Relaxed structures: I4/mcm Ta5Si3(101) on Pm-3m ScAl3(111)

2 cells of Ta5Si3(101) on 4 of ScAl3(111), with [010] along [1-21]; the film is strained by +3.4% and +0.6% in the plane and −1.5% along its normal. The learned potential PET-MAD placed the film on the substrate, for up to three pairs of terminations. DFT then relaxed up to 6 Å on each side of the interface, with the rest of the substrate held and the rest of the film rigid, and the same atoms of each slab alone.

The strained slab of I4/mcm Ta5Si3(101) alone (36 Si and 60 Ta atoms), relaxed in r2SCAN+rVV10:
96
Lattice="0 9.9926 0 -11.5384 0 0 0 0 25.6" pbc="T T F"
Ta -2.868 3.256 6.931
Ta -8.637 8.252 6.931
Si -10.018 0.423 7.061
Ta -3.939 0.597 7.133
Si -7.919 3.709 7.061
Si -4.248 5.42 7.061
Ta -9.708 5.593 7.133
Si -2.15 8.705 7.061
Ta -7.437 1.073 7.3
Ta -1.668 6.069 7.3
Ta -1.107 1.106 7.504
Si -0.395 3.746 7.456
Ta -6.876 6.102 7.504
Si -6.165 8.743 7.456
Ta -5.496 3.223 8.044
Ta -11.265 8.219 8.044
Ta -9.86 2.6 8.564
Ta -4.091 7.597 8.564
Si -3.356 2.086 9.209
Si -9.126 7.082 9.209
Ta -5.394 0.462 9.314
Ta -11.163 5.458 9.314
Ta -2.842 4.706 9.353
Ta -8.611 9.702 9.353
Si -11.14 0.43 9.461
Si -5.37 5.427 9.461
Ta -8.012 4.698 9.618
Ta -2.243 9.695 9.618
Si -7.502 2.092 9.848
Si -1.733 7.089 9.848
Ta -0.905 2.631 10.127
Ta -6.674 7.627 10.128
Ta -5.33 3.253 10.959
Ta -11.099 8.25 10.959
Si -10.261 3.801 11.249
Si -4.492 8.797 11.249
Ta -9.773 1.236 11.572
Ta -4.004 6.232 11.572
Ta -6.551 0.433 11.664
Si -0.823 0.491 11.665
Ta -0.782 5.429 11.664
Si -6.592 5.487 11.665
Ta -3.447 1.215 11.805
Ta -9.216 6.211 11.805
Si -2.929 3.81 12.034
Si -8.698 8.806 12.034
Ta -7.904 3.274 12.436
Ta -2.135 8.27 12.436
Ta -0.742 2.662 13.138
Ta -6.511 7.659 13.138
Si -5.718 2.124 13.546
Si -11.487 7.121 13.546
Ta -5.198 4.72 13.768
Ta -10.968 9.716 13.768
Ta -7.805 0.485 13.902
Si -2.037 0.464 13.904
Si -7.806 5.46 13.904
Ta -2.036 5.481 13.902
Ta -10.407 4.719 14.034
Ta -4.638 9.715 14.034
Si -9.898 2.122 14.303
Si -4.129 7.118 14.303
Ta -3.315 2.689 14.62
Ta -9.084 7.685 14.62
Ta -7.733 3.292 15.406
Ta -1.964 8.288 15.406
Si -1.129 3.848 15.726
Si -6.899 8.844 15.726
Ta -0.612 1.267 15.915
Ta -6.382 6.263 15.915
Si -3.249 0.513 16.098
Si -9.018 5.509 16.098
Ta -9.011 0.485 16.229
Ta -5.786 1.244 16.218
Ta -3.241 5.482 16.229
Ta -0.017 6.24 16.218
Si -5.301 3.862 16.389
Si -11.07 8.858 16.389
Ta -10.308 3.312 16.976
Ta -4.538 8.308 16.976
Ta -3.107 2.714 17.537
Ta -8.876 7.71 17.537
Ta -7.505 4.773 18.031
Ta -1.736 9.769 18.031
Si -8.256 2.164 18.197
Si -2.486 7.161 18.197
Ta -1.178 4.844 18.265
Ta -6.947 9.84 18.265
Ta -10.402 0.304 18.456
Si -4.336 0.482 18.478
Si -0.693 2.186 18.511
Ta -4.633 5.3 18.456
Si -10.105 5.479 18.478
Si -6.462 7.182 18.511
Ta -5.747 2.632 18.662
Ta -11.516 7.628 18.662

The interface (60 Al, 20 Sc, 36 Si and 60 Ta atoms), relaxed in r2SCAN+rVV10:
176
Lattice="0 9.9926 0 -11.5384 0 0 0 0 38.4" pbc="T T F"
Al -10.08 0.847 7.479
Al -7.231 0.847 7.481
Al -4.311 0.847 7.479
Al -1.462 0.847 7.481
Al -8.656 3.308 7.48
Al -2.887 3.308 7.48
Al -10.116 5.843 7.481
Al -7.195 5.844 7.479
Al -4.347 5.843 7.481
Al -1.426 5.844 7.479
Al -5.771 8.304 7.48
Al -0.002 8.304 7.48
Sc -5.774 3.335 7.565
Sc -0.005 3.335 7.565
Sc -8.659 8.331 7.565
Sc -2.889 8.331 7.565
Al -8.657 0.013 9.879
Sc -5.772 0.001 9.943
Al -2.888 0.013 9.879
Sc -0.003 0.001 9.943
Al -10.088 2.494 9.881
Al -7.224 2.494 9.881
Al -4.318 2.494 9.881
Al -1.455 2.494 9.881
Sc -8.657 4.997 9.943
Al -5.772 5.01 9.879
Sc -2.888 4.997 9.943
Al -0.003 5.01 9.879
Al -10.109 7.49 9.881
Al -7.203 7.49 9.881
Al -4.34 7.49 9.881
Al -1.434 7.49 9.881
Sc -8.654 1.665 12.26
Al -5.769 1.665 12.26
Sc -2.885 1.665 12.26
Al 0 1.665 12.26
Al -10.096 4.164 12.26
Al -7.212 4.164 12.26
Al -4.327 4.164 12.26
Al -1.442 4.164 12.26
Al -8.654 6.662 12.26
Sc -5.769 6.662 12.26
Al -2.885 6.662 12.26
Sc 0 6.662 12.26
Al -10.096 9.16 12.26
Al -7.212 9.16 12.26
Al -4.327 9.16 12.26
Al -1.442 9.16 12.26
Al -4.36 0.797 14.549
Al 0 8.273 14.513
Al -7.18 0.791 14.576
Al -1.497 0.845 14.561
Al -10.047 0.862 14.598
Al -8.69 3.36 14.588
Al -2.881 3.376 14.567
Al -7.256 5.818 14.584
Al -4.303 5.838 14.593
Al -1.474 5.789 14.641
Sc -2.889 8.347 14.62
Sc -0.031 3.288 14.708
Al -10.088 5.811 14.701
Sc -8.627 8.347 14.661
Al -5.755 8.31 14.698
Sc -5.756 3.313 14.784
Al -5.799 5.341 16.746
Sc -0.026 9.933 16.673
Al -3.898 2.238 16.77
Al -7.526 2.285 16.751
Al -1.578 7.311 16.851
Al -9.993 7.427 16.93
Sc -5.735 0.159 17.043
Sc -8.502 4.879 17.144
Sc -3.026 4.851 17.105
Al -8.701 9.938 17.117
Al -10.167 2.38 17.188
Al -11.479 5.066 17.172
Al -4.302 7.489 17.18
Al -2.698 9.729 17.547
Al -1.258 2.615 17.636
Al -7.245 7.628 17.572
Ta -5.807 3.292 18.43
Ta -0.183 8.333 18.781
Ta -8.367 1.808 19.404
Ta -5.774 6.103 19.373
Ta -0.001 1.117 19.531
Ta -3.387 1.769 19.451
Ta -10.343 3.878 19.456
Ta -4.589 8.856 19.476
Si -5.902 1.042 19.643
Ta -9.226 6.735 19.59
Si -9.606 9.377 19.598
Si -3.859 4.393 19.674
Si -0.209 6.008 19.696
Ta -2.678 6.827 19.67
Si -7.845 4.411 19.899
Si -2.182 9.41 20.157
Ta -1.481 3.853 20.44
Ta -7.248 8.85 20.411
Ta -5.849 3.253 21.225
Ta -0.083 8.236 21.388
Si -10.973 2.772 21.728
Si -5.218 7.736 21.704
Si -7.23 1.106 21.817
Ta -7.167 6.076 21.801
Ta -4.633 0.403 21.864
Ta -1.392 1.126 21.859
Ta -10.411 5.382 21.891
Si -1.466 6.068 21.903
Ta -9.798 0.407 22.057
Ta -4.058 5.373 22.092
Si -3.453 2.764 22.206
Si -9.184 7.755 22.211
Ta -8.501 3.288 22.552
Ta -2.764 8.284 22.607
Ta -1.364 3.916 23.397
Ta -7.123 8.939 23.38
Si -6.331 4.45 23.745
Si -0.584 9.457 23.799
Ta -5.813 1.859 24
Ta -0.044 6.855 24
Si -8.42 1.117 24.134
Ta -2.65 1.097 24.133
Ta -8.42 6.093 24.133
Si -2.651 6.113 24.134
Ta -11.026 1.858 24.265
Ta -5.257 6.854 24.265
Si -10.508 4.453 24.494
Si -4.739 9.449 24.494
Ta -3.945 3.916 24.896
Ta -9.714 8.913 24.896
Ta -8.321 3.305 25.598
Ta -2.552 8.301 25.598
Si -1.758 2.767 26.006
Si -7.527 7.764 26.006
Ta -7.008 0.367 26.228
Ta -1.239 5.363 26.228
Si -9.637 1.099 26.344
Si -3.868 6.095 26.344
Ta -3.875 1.148 26.367
Ta -9.644 6.145 26.367
Ta -0.699 0.359 26.484
Ta -6.468 5.355 26.484
Si -5.959 2.771 26.748
Si -0.189 7.767 26.748
Ta -10.898 3.33 27.1
Ta -5.129 8.326 27.1
Ta -3.774 3.93 27.844
Ta -9.543 8.926 27.844
Si -8.691 4.487 28.176
Si -2.922 9.483 28.176
Ta -8.223 1.883 28.374
Ta -2.454 6.879 28.374
Si -10.86 1.13 28.566
Ta -5.091 1.096 28.634
Ta -10.86 6.092 28.634
Si -5.091 6.126 28.566
Ta -1.894 1.892 28.7
Ta -7.663 6.888 28.7
Si -1.385 4.483 28.922
Si -7.155 9.479 28.922
Ta -6.338 3.875 29.457
Ta -0.569 8.871 29.457
Ta -10.72 3.394 29.985
Ta -4.951 8.39 29.985
Ta -9.3 0.36 30.458
Si -4.107 2.733 30.475
Ta -3.531 5.357 30.458
Si -9.876 7.729 30.475
Ta -2.965 0.351 30.726
Ta -8.734 5.347 30.726
Si -0.382 1.131 30.822
Si -6.151 6.128 30.822
Ta -6.335 1.073 30.86
Ta -0.566 6.069 30.86
Si -8.318 2.746 30.981
Si -2.548 7.742 30.981

The strained slab of I4/mcm Ta5Si3(101) alone (36 Si and 60 Ta atoms), relaxed in r2SCAN+rVV10:
96
Lattice="0 9.9926 0 -11.5384 0 0 0 0 25.6" pbc="T T F"
Ta -6.024 3.3 6.576
Ta -0.255 8.296 6.576
Si -3.873 4.338 7.424
Si -9.643 9.334 7.424
Si -6.093 0.978 7.529
Ta -10.421 3.857 7.458
Si -0.324 5.974 7.529
Ta -4.652 8.854 7.458
Ta -11.527 1.112 7.6
Ta -5.758 6.109 7.6
Ta -3.537 1.724 7.759
Si -7.935 4.42 7.839
Ta -9.306 6.72 7.759
Si -2.165 9.417 7.839
Ta -8.634 1.748 7.959
Ta -2.865 6.745 7.959
Ta -1.555 3.824 8.552
Ta -7.324 8.82 8.552
Ta -5.933 3.199 9.211
Ta -0.164 8.195 9.211
Si -10.975 2.684 9.69
Si -5.205 7.68 9.69
Ta -1.47 1.07 9.818
Ta -7.24 6.066 9.818
Ta -4.729 0.346 9.859
Ta -10.498 5.342 9.859
Si -7.257 1.031 9.965
Si -1.488 6.027 9.965
Ta -9.854 0.314 10.102
Ta -4.085 5.31 10.103
Si -3.537 2.717 10.301
Si -9.306 7.713 10.301
Ta -8.541 3.255 10.611
Ta -2.772 8.252 10.611
Ta -1.396 3.869 11.459
Ta -7.165 8.865 11.459
Si -6.376 4.427 11.783
Si -0.607 9.424 11.783
Ta -5.846 1.832 12.031
Ta -0.077 6.828 12.031
Si -8.453 1.09 12.165
Ta -2.684 1.07 12.164
Ta -8.453 6.066 12.164
Si -2.684 6.086 12.165
Ta -11.059 1.831 12.295
Ta -5.29 6.828 12.295
Si -10.541 4.426 12.524
Si -4.772 9.422 12.524
Ta -3.978 3.89 12.927
Ta -9.747 8.886 12.927
Ta -8.354 3.278 13.629
Ta -2.585 8.275 13.629
Si -1.792 2.741 14.037
Si -7.561 7.737 14.037
Ta -7.041 0.34 14.259
Ta -1.272 5.336 14.259
Si -9.67 1.072 14.375
Ta -3.908 1.122 14.398
Ta -9.677 6.118 14.398
Si -3.901 6.068 14.375
Ta -0.732 0.332 14.515
Ta -6.502 5.328 14.515
Si -5.992 2.744 14.779
Si -0.223 7.74 14.779
Ta -10.931 3.303 15.131
Ta -5.162 8.299 15.131
Ta -3.807 3.903 15.875
Ta -9.576 8.899 15.875
Si -8.725 4.46 16.207
Si -2.955 9.456 16.207
Ta -8.256 1.856 16.404
Ta -2.487 6.852 16.404
Si -10.894 1.103 16.597
Si -5.125 6.1 16.597
Ta -5.124 1.069 16.665
Ta -1.927 1.865 16.731
Ta -10.894 6.065 16.665
Ta -7.696 6.861 16.731
Si -1.419 4.456 16.953
Si -7.188 9.452 16.953
Ta -6.372 3.848 17.488
Ta -0.603 8.844 17.488
Ta -10.754 3.367 18.016
Ta -4.984 8.364 18.016
Ta -9.334 0.334 18.489
Si -4.14 2.706 18.506
Ta -3.564 5.33 18.489
Si -9.909 7.703 18.506
Ta -2.998 0.324 18.757
Ta -8.767 5.32 18.757
Ta -6.368 1.046 18.891
Si -0.415 1.105 18.853
Ta -0.599 6.043 18.891
Si -6.185 6.101 18.853
Si -8.351 2.719 19.012
Si -2.582 7.715 19.012

The interface (60 Al, 20 Sc, 36 Si and 60 Ta atoms), relaxed in r2SCAN+rVV10:
176
Lattice="0 9.9926 0 -11.5384 0 0 0 0 38.4" pbc="T T F"
Al -10.08 0.847 7.271
Al -7.231 0.847 7.273
Al -4.311 0.847 7.271
Al -1.462 0.847 7.273
Al -8.656 3.308 7.272
Al -2.887 3.308 7.272
Al -10.116 5.843 7.273
Al -7.195 5.844 7.271
Al -4.347 5.843 7.273
Al -1.426 5.844 7.271
Al -5.771 8.304 7.272
Al -0.002 8.304 7.272
Sc -5.774 3.335 7.358
Sc -0.005 3.335 7.358
Sc -8.659 8.331 7.358
Sc -2.889 8.331 7.358
Al -8.657 0.013 9.672
Sc -5.772 0.001 9.736
Al -2.888 0.013 9.672
Sc -0.003 0.001 9.736
Al -10.088 2.494 9.674
Al -7.224 2.494 9.673
Al -4.318 2.494 9.674
Al -1.455 2.494 9.673
Sc -8.657 4.997 9.736
Al -5.772 5.01 9.672
Sc -2.888 4.997 9.736
Al -0.003 5.01 9.672
Al -10.109 7.49 9.673
Al -7.203 7.49 9.674
Al -4.34 7.49 9.673
Al -1.434 7.49 9.674
Sc -8.654 1.665 12.053
Al -5.769 1.665 12.053
Sc -2.885 1.665 12.053
Al 0 1.665 12.053
Al -10.096 4.164 12.053
Al -7.212 4.164 12.053
Al -4.327 4.164 12.053
Al -1.442 4.164 12.053
Al -8.654 6.662 12.053
Sc -5.769 6.662 12.053
Al -2.885 6.662 12.053
Sc 0 6.662 12.053
Al -10.096 9.16 12.053
Al -7.212 9.16 12.053
Al -4.327 9.16 12.053
Al -1.442 9.16 12.053
Al -10.108 0.822 14.429
Al -7.192 0.831 14.426
Al -4.356 0.818 14.415
Al -1.417 0.8 14.409
Al -8.66 3.316 14.373
Al -2.878 3.332 14.386
Sc -5.785 3.37 14.432
Al -10.079 5.82 14.368
Al -4.301 5.82 14.421
Al -1.424 5.838 14.421
Al -7.163 5.879 14.401
Sc -8.651 8.338 14.367
Sc -2.891 8.319 14.388
Al -0.011 8.32 14.427
Al -5.765 8.369 14.41
Sc -0.001 3.343 14.533
Al -4.388 2.477 16.631
Sc -8.543 4.963 16.641
Al -10.124 7.421 16.628
Al -1.644 2.276 16.651
Al -9.936 2.383 16.727
Al -7.205 2.494 16.715
Al -4.251 7.4 16.736
Al -7.352 7.516 16.732
Al -2.874 9.904 16.718
Sc -2.786 4.845 16.825
Al -1.519 7.474 16.801
Al -8.647 9.928 16.76
Sc -11.499 9.977 16.937
Al -5.72 4.938 17.043
Sc -5.801 9.978 17.072
Al -11.424 5.083 17.448
Ta -0.081 2.471 18.817
Ta -3.265 1.565 18.872
Si -5.848 2.239 18.912
Ta -5.798 7.12 18.852
Si -0.078 7.39 18.915
Si -3.968 8.991 18.905
Ta -8.483 1.575 19.016
Si -9.589 4.037 18.972
Ta -9.124 6.557 18.985
Ta -2.813 6.587 19.217
Si -7.993 8.927 19.265
Si -2.433 3.994 19.486
Ta -7.145 4.452 19.72
Ta -1.519 9.421 19.731
Ta -5.866 0.037 20.438
Ta -0.089 5.078 20.4
Si -10.806 0.599 20.643
Si -5.043 5.566 20.867
Ta -1.313 2.233 21.099
Si -7.128 2.258 21.15
Ta -4.523 2.978 21.084
Ta -7.1 7.229 21.113
Ta -10.291 8.002 21.099
Si -1.336 7.276 21.199
Ta -9.771 2.956 21.32
Ta -3.991 7.97 21.352
Si -3.457 0.594 21.531
Si -9.25 5.579 21.554
Ta -8.446 0.07 21.888
Ta -2.658 5.059 21.962
Ta -7.068 4.444 22.64
Ta -1.299 9.459 22.66
Si -0.459 3.895 23.007
Si -6.256 8.898 23.015
Ta -5.74 1.489 23.275
Ta -11.511 6.486 23.303
Si -8.331 2.229 23.389
Ta -2.553 2.266 23.376
Si -2.566 7.24 23.413
Ta -8.332 7.261 23.378
Ta -10.935 1.502 23.502
Ta -5.187 6.498 23.539
Si -4.675 3.902 23.761
Si -10.444 8.898 23.761
Ta -9.65 4.439 24.163
Ta -3.881 9.435 24.163
Ta -8.258 0.054 24.865
Ta -2.488 5.05 24.865
Si -1.695 0.592 25.273
Si -7.464 5.588 25.273
Ta -6.945 2.992 25.495
Ta -1.175 7.989 25.495
Ta -3.782 2.231 25.629
Si -9.552 2.252 25.631
Ta -9.551 7.228 25.629
Si -3.783 7.248 25.631
Ta -0.615 2.993 25.761
Ta -6.384 7.989 25.761
Si -5.868 0.594 25.989
Si -0.099 5.59 25.989
Ta -10.848 0.035 26.335
Ta -5.079 5.031 26.335
Ta -9.475 4.434 27.14
Ta -3.706 9.431 27.14
Si -2.932 3.874 27.466
Si -8.701 8.87 27.466
Ta -8.165 1.464 27.678
Ta -2.396 6.46 27.678
Si -10.766 2.198 27.831
Si -4.997 7.194 27.831
Ta -1.76 1.492 27.936
Ta -5.01 2.225 27.933
Ta -7.53 6.489 27.936
Ta -10.779 7.222 27.933
Si -7.062 3.842 28.113
Si -1.293 8.838 28.113
Ta -0.542 4.387 28.574
Ta -6.311 9.383 28.574
Ta -4.903 4.966 29.245
Ta -10.672 9.963 29.245
Ta -9.375 2.999 29.807
Ta -3.606 7.995 29.807
Si -4.269 0.64 29.936
Si -10.038 5.636 29.936
Ta -2.868 2.93 30.025
Ta -8.637 7.926 30.025
Ta -6.438 2.295 30.174
Ta -0.668 7.291 30.174
Si -0.32 2.128 30.27
Si -6.089 7.125 30.27
Ta -1.794 0.054 30.371
Si -8.36 0.562 30.377
Ta -7.564 5.051 30.371
Si -2.59 5.558 30.377
Ta -0.433 4.458 31.202
Ta -6.203 9.454 31.202

The strained slab of I4/mcm Ta5Si3(101) alone (36 Si and 60 Ta atoms), relaxed in r2SCAN+rVV10:
96
Lattice="0 9.9926 0 -11.5384 0 0 0 0 25.6" pbc="T T F"
Si -9.633 3.89 6.569
Si -3.864 8.886 6.569
Ta -0.065 2.22 6.693
Si -6.004 2.284 6.721
Ta -5.835 7.216 6.693
Si -0.235 7.28 6.721
Ta -3.399 1.474 6.808
Ta -9.168 6.47 6.808
Ta -8.604 1.53 7.059
Ta -2.835 6.526 7.059
Si -2.301 3.866 7.155
Si -8.07 8.863 7.155
Ta -7.236 4.497 7.581
Ta -1.467 9.494 7.581
Ta -5.837 0.022 8.098
Ta -0.067 5.019 8.098
Si -10.795 0.593 8.628
Si -5.026 5.59 8.628
Ta -4.492 2.991 8.848
Ta -10.261 7.988 8.848
Ta -1.313 2.21 8.921
Ta -7.082 7.207 8.921
Si -7.083 2.252 8.975
Si -1.313 7.248 8.974
Ta -9.72 2.972 9.134
Ta -3.951 7.968 9.134
Si -3.477 0.598 9.36
Si -9.246 5.594 9.36
Ta -8.402 0.053 9.711
Ta -2.632 5.049 9.711
Ta -7.063 4.443 10.469
Ta -1.294 9.439 10.469
Si -0.456 3.894 10.806
Si -6.225 8.891 10.806
Ta -5.729 1.478 11.087
Ta -11.498 6.475 11.087
Si -8.324 2.222 11.204
Ta -2.537 2.268 11.194
Si -2.555 7.218 11.204
Ta -8.306 7.265 11.194
Ta -10.939 1.5 11.334
Ta -5.17 6.496 11.334
Si -4.667 3.892 11.566
Si -10.436 8.888 11.566
Ta -9.642 4.428 11.968
Ta -3.872 9.424 11.968
Ta -8.249 0.043 12.67
Ta -2.48 5.039 12.67
Si -1.686 0.581 13.078
Si -7.455 5.577 13.078
Ta -6.936 2.982 13.3
Ta -1.167 7.978 13.3
Si -9.544 2.241 13.436
Ta -3.773 2.221 13.434
Ta -9.543 7.217 13.434
Si -3.774 7.238 13.436
Ta -0.607 2.982 13.566
Ta -6.376 7.979 13.566
Si -5.859 0.583 13.793
Si -0.09 5.579 13.793
Ta -10.839 0.024 14.139
Ta -5.07 5.02 14.139
Ta -9.466 4.424 14.944
Ta -3.697 9.42 14.944
Si -2.923 3.863 15.271
Si -8.692 8.859 15.271
Ta -8.157 1.453 15.483
Ta -2.388 6.449 15.483
Si -10.758 2.188 15.635
Si -4.989 7.184 15.635
Ta -1.752 1.482 15.741
Ta -5.001 2.215 15.738
Ta -7.521 6.478 15.741
Ta -10.77 7.211 15.738
Si -7.054 3.831 15.918
Si -1.284 8.828 15.918
Ta -0.533 4.376 16.379
Ta -6.303 9.373 16.379
Ta -4.894 4.955 17.05
Ta -10.663 9.952 17.05
Ta -9.366 2.988 17.612
Ta -3.597 7.984 17.612
Si -4.26 0.629 17.741
Si -10.03 5.625 17.741
Ta -2.859 2.919 17.83
Ta -8.628 7.915 17.83
Ta -6.429 2.284 17.979
Ta -0.66 7.28 17.979
Si -0.311 2.118 18.075
Si -6.08 7.114 18.075
Ta -1.786 0.044 18.176
Si -8.351 0.551 18.182
Ta -7.555 5.04 18.176
Si -2.582 5.548 18.182
Ta -0.425 4.447 19.007
Ta -6.194 9.444 19.007
